Relaxed surfaces of Zr3N4 (Pnma)

Miller indices refer to the conventional cell with roughly a = 9.8 Å, b = 3.3 Å, c = 10.8 Å. A slab's termination, or an adsorbate's site, needn't be the most stable one. Unless it was free, the lattice is the bulk crystal's, which may come from another functional.

A (100) slab (32 N and 24 Zr atoms), relaxed in r2SCAN:
56
Lattice="3.2816 0 0 0 10.8177 0 0 0 34.3519" pbc="T T F"
N 0.82 7.892 7.488
Zr 2.461 9.16 7.745
N 0.82 10.68 8.499
N 0.82 5.149 8.711
Zr 2.461 6.365 8.714
Zr 2.461 1.215 9.346
N 2.461 8.41 9.756
N 0.82 2.395 9.924
Zr 0.82 9.448 10.564
Zr 0.82 4.413 10.653
N 2.461 5.725 10.804
N 2.461 0.206 11.192
Zr 0.82 1.703 12.151
N 2.461 3.093 12.158
N 0.82 8.461 12.42
Zr 2.461 6.939 12.48
N 0.82 5.641 13.388
N 0.82 0.278 13.696
Zr 2.461 9.78 13.707
Zr 2.461 4.065 14.045
N 0.82 2.944 14.722
N 2.461 7.867 14.733
Zr 0.82 6.757 15.43
Zr 0.82 1.015 15.749
N 2.461 10.518 15.734
N 2.461 5.196 16.141
N 2.461 2.321 17.01
Zr 0.82 3.811 17
N 0.82 7.73 17.342
Zr 2.461 9.22 17.352
N 0.82 10.605 18.211
N 0.82 5.109 18.618
Zr 2.461 6.424 18.603
Zr 2.461 1.349 18.922
N 0.82 2.458 19.619
N 2.461 8.353 19.63
Zr 0.82 9.474 20.306
Zr 0.82 4.371 20.645
N 2.461 5.686 20.656
N 2.461 0.232 20.964
Zr 0.82 1.531 21.872
N 2.461 3.052 21.932
Zr 2.461 7.112 22.201
N 0.82 8.502 22.194
N 0.82 5.615 23.16
N 0.82 0.316 23.548
Zr 2.461 9.822 23.699
Zr 2.461 4.039 23.788
N 2.461 7.804 24.428
N 0.82 3.001 24.596
Zr 0.82 6.624 25.006
Zr 0.82 0.956 25.638
N 2.461 10.558 25.641
N 2.461 5.271 25.853
Zr 0.82 3.751 26.607
N 2.461 2.483 26.864

A (302) slab (64 N and 48 Zr atoms), relaxed in r2SCAN with the first 45 atoms held:
112
Lattice="3.2816 0 0 0 37.9108 0 0 0 26.191" pbc="T T F"
N 2.461 5.408 11.1
Zr 2.461 10.385 11.415
N 2.461 24.479 11.491
Zr 0.82 26.117 11.504
N 2.461 21.468 11.602
Zr 0.82 22.779 11.669
Zr 0.82 32.255 11.67
Zr 0.82 4.305 11.811
Zr 2.461 7.356 11.826
Zr 0.82 16.23 11.752
Zr 2.461 19.28 11.767
Zr 2.461 0.806 11.909
Zr 2.461 29.242 11.907
N 0.82 2.118 11.975
Zr 2.461 35.379 12.073
N 0.82 37.017 12.087
Zr 0.82 13.201 12.162
N 0.82 18.177 12.478
N 2.461 14.988 12.578
N 2.461 12.058 12.808
N 0.82 34.07 12.787
N 0.82 28.69 13.099
N 2.461 31.305 13.092
N 0.82 6.605 13.282
N 2.461 9.221 13.274
N 2.461 3.841 13.586
N 0.82 25.853 13.566
N 0.82 22.923 13.795
N 2.461 19.734 13.896
Zr 2.461 24.71 14.211
N 2.461 0.894 14.286
Zr 0.82 2.531 14.3
N 2.461 35.793 14.398
Zr 0.82 8.669 14.466
Zr 0.82 30.555 14.548
Zr 0.82 37.105 14.465
Zr 0.82 18.63 14.606
Zr 2.461 21.681 14.622
Zr 2.461 33.606 14.563
Zr 2.461 5.656 14.703
Zr 2.461 15.131 14.705
N 0.82 16.443 14.771
Zr 2.461 11.794 14.869
N 0.82 13.431 14.883
Zr 0.82 27.526 14.958
N 2.461 3.025 7.807
N 2.461 19.247 8.077
N 0.82 35.243 8.052
N 2.461 12.918 8.246
N 0.82 16.04 8.173
N 2.461 28.941 8.314
N 0.82 32.178 8.303
N 2.461 7.02 8.644
Zr 2.461 34.079 8.601
Zr 0.82 2.174 8.676
Zr 0.82 11.734 8.716
N 2.461 9.997 8.788
Zr 0.82 18.104 8.785
Zr 0.82 8.405 8.891
Zr 2.461 31.026 8.949
Zr 2.461 4.926 8.995
Zr 2.461 14.893 8.955
Zr 0.82 28.079 9.14
N 0.82 25.73 9.196
Zr 2.461 20.921 9.25
N 0.82 22.754 9.292
Zr 2.461 24.378 9.298
Zr 0.82 36.764 9.465
N 2.461 0.499 9.612
N 0.82 3.905 9.744
N 2.461 35.583 10.116
N 0.82 19.819 10.188
N 0.82 14.447 10.423
N 2.461 17.145 10.407
N 0.82 30.081 10.549
N 2.461 32.83 10.562
N 0.82 11.523 10.789
N 2.461 27.394 10.908
N 0.82 8.538 10.975
N 0.82 32.511 15.362
N 0.82 10.529 15.549
N 2.461 29.339 15.459
N 2.461 26.354 15.622
N 0.82 5.036 15.855
N 2.461 7.843 15.922
N 2.461 23.556 16.054
N 2.461 18.124 16.192
N 0.82 2.262 16.349
N 0.82 20.995 16.315
Zr 2.461 35.867 16.806
N 0.82 37.178 16.87
Zr 2.461 1.292 17.059
Zr 0.82 13.479 17.076
N 2.461 15.26 17.124
Zr 0.82 16.839 17.08
Zr 0.82 23.127 17.131
Zr 2.461 9.828 17.252
N 2.461 12.233 17.269
Zr 0.82 6.955 17.437
Zr 0.82 32.651 17.405
Zr 2.461 19.577 17.544
Zr 2.461 29.32 17.524
N 2.461 33.91 17.502
Zr 2.461 26.076 17.667
N 0.82 27.761 17.657
Zr 0.82 3.967 17.783
N 0.82 30.687 17.858
N 2.461 5.732 18.103
N 0.82 8.984 18.12
N 0.82 24.849 18.22
N 0.82 18.582 18.33
N 2.461 2.748 18.403

A (201) slab (48 N and 36 Zr atoms), relaxed in r2SCAN with the first 39 atoms held:
84
Lattice="3.2816 0 0 0 23.7508 0 0 0 28.9523" pbc="T T F"
Zr 2.461 7.472 11.995
N 2.461 15.471 11.963
N 0.82 0.708 12.226
N 0.82 9.096 12.201
Zr 2.461 10.805 12.224
N 0.82 18.65 12.239
N 0.82 12.1 12.445
N 0.82 21.586 12.356
N 2.461 3.306 12.527
N 0.82 6.087 12.55
Zr 0.82 14.292 12.539
Zr 2.461 17.319 12.913
Zr 2.461 20.376 12.862
Zr 0.82 2.39 13.884
Zr 0.82 23.084 13.935
N 2.461 13.622 14.247
Zr 2.461 5.417 14.258
N 0.82 16.403 14.27
N 2.461 7.608 14.352
N 2.461 21.873 14.442
N 2.461 1.059 14.559
Zr 0.82 8.903 14.573
N 2.461 10.612 14.596
N 2.461 19.001 14.571
N 0.82 4.238 14.834
Zr 0.82 12.237 14.803
Zr 2.461 15.293 15.57
Zr 0.82 18.312 15.69
N 2.461 5.617 16.426
Zr 2.461 21.368 16.458
Zr 2.461 0.951 16.687
N 0.82 8.796 16.701
N 0.82 14.604 16.689
N 0.82 22.993 16.664
N 0.82 11.732 16.818
N 0.82 2.246 16.908
Zr 0.82 4.437 17.002
N 2.461 17.202 16.99
N 0.82 19.983 17.013
N 2.461 1.64 7.423
N 0.82 4.812 7.805
Zr 2.461 17.628 7.762
N 0.82 19.224 7.792
N 0.82 7.807 7.866
N 0.82 22.221 7.929
Zr 2.461 20.959 8.013
N 0.82 16.27 8.144
Zr 0.82 0.716 8.186
Zr 2.461 3.572 8.335
Zr 2.461 6.565 8.316
Zr 0.82 9.057 9.438
N 0.82 2.485 9.793
N 2.461 10.929 9.763
Zr 2.461 15.517 9.768
N 2.461 23.589 9.845
N 2.461 17.683 9.891
N 2.461 7.974 9.981
N 2.461 5.215 10.123
Zr 0.82 12.2 10.093
N 0.82 14.191 10.129
N 2.461 20.635 10.102
Zr 0.82 19.022 10.196
Zr 0.82 22.421 10.479
Zr 2.461 1.562 11.135
Zr 0.82 4.495 11.169
Zr 2.461 7.447 17.417
Zr 2.461 10.54 17.54
Zr 0.82 16.223 18.443
N 2.461 3.707 18.539
Zr 0.82 13.186 18.453
Zr 2.461 19.161 18.625
N 0.82 6.418 18.692
N 2.461 21.484 18.829
N 2.461 12.048 18.949
Zr 0.82 22.817 18.859
N 2.461 0.685 19.045
N 2.461 15.01 18.992
N 2.461 8.947 19.068
Zr 0.82 2.434 19.273
N 0.82 18.198 19.34
Zr 0.82 7.923 20.157
Zr 2.461 5.038 20.253
N 0.82 3.853 20.756
N 2.461 6.999 21.118

A (001) slab (16 N and 12 Zr atoms), relaxed in r2SCAN:
28
Lattice="3.2816 0 0 0 9.7982 0 0 0 25.2876" pbc="T T F"
N 0.82 0.228 7.586
N 2.461 7.041 7.918
Zr 2.461 8.996 8.411
Zr 0.82 1.996 8.578
Zr 0.82 6.23 8.977
N 0.82 3.998 9.303
N 2.461 1.439 9.734
N 0.82 8.362 10.182
N 2.461 5.913 10.438
Zr 2.461 3.908 10.778
Zr 0.82 0.571 11.368
Zr 2.461 7.54 11.63
N 0.82 2.623 12.095
N 2.461 9.746 12.387
N 2.461 4.847 12.901
N 0.82 7.522 13.193
Zr 2.461 2.641 13.658
Zr 0.82 5.47 13.92
Zr 2.461 8.807 14.51
N 2.461 1.014 14.85
N 0.82 3.463 15.106
N 2.461 6.338 15.554
N 0.82 8.897 15.984
Zr 0.82 1.331 16.311
Zr 0.82 6.895 16.71
Zr 2.461 4.097 16.876
N 2.461 2.142 17.37
N 0.82 5.127 17.702
